Relaxed structures from a DFT study of a free-standing 3.1 nm thick (111) film of Au (Fm-3m); 13 atomic layers

They can include metastable forms, forms that only their symmetry keeps from distorting, and reference structures, such as a clean host or a free molecule. Many lattices were held, and may come from another functional.

A film (13 Au atoms), relaxed in PBEsol:
13
Lattice="2.9184 0 0 1.4592 2.5274 0 0 0 43.6" pbc="T T F"
Au 0 0 7.855
Au 2.918 1.685 10.194
Au 1.459 0.842 12.503
Au 0 0 14.82
Au 2.918 1.685 17.15
Au 1.459 0.842 19.473
Au 0 0 21.8
Au 2.918 1.685 24.127
Au 1.459 0.842 26.45
Au 0 0 28.78
Au 2.918 1.685 31.097
Au 1.459 0.842 33.406
Au 0 0 35.745

A film (13 Au atoms), relaxed in r2SCAN:
13
Lattice="2.9184 0 0 1.4592 2.5274 0 0 0 43.6" pbc="T T F"
Au 0 0 7.523
Au 2.918 1.685 9.937
Au 1.459 0.842 12.305
Au 0 0 14.671
Au 2.918 1.685 17.05
Au 1.459 0.842 19.423
Au 0 0 21.8
Au 2.918 1.685 24.177
Au 1.459 0.842 26.55
Au 0 0 28.929
Au 2.918 1.685 31.295
Au 1.459 0.842 33.663
Au 0 0 36.077
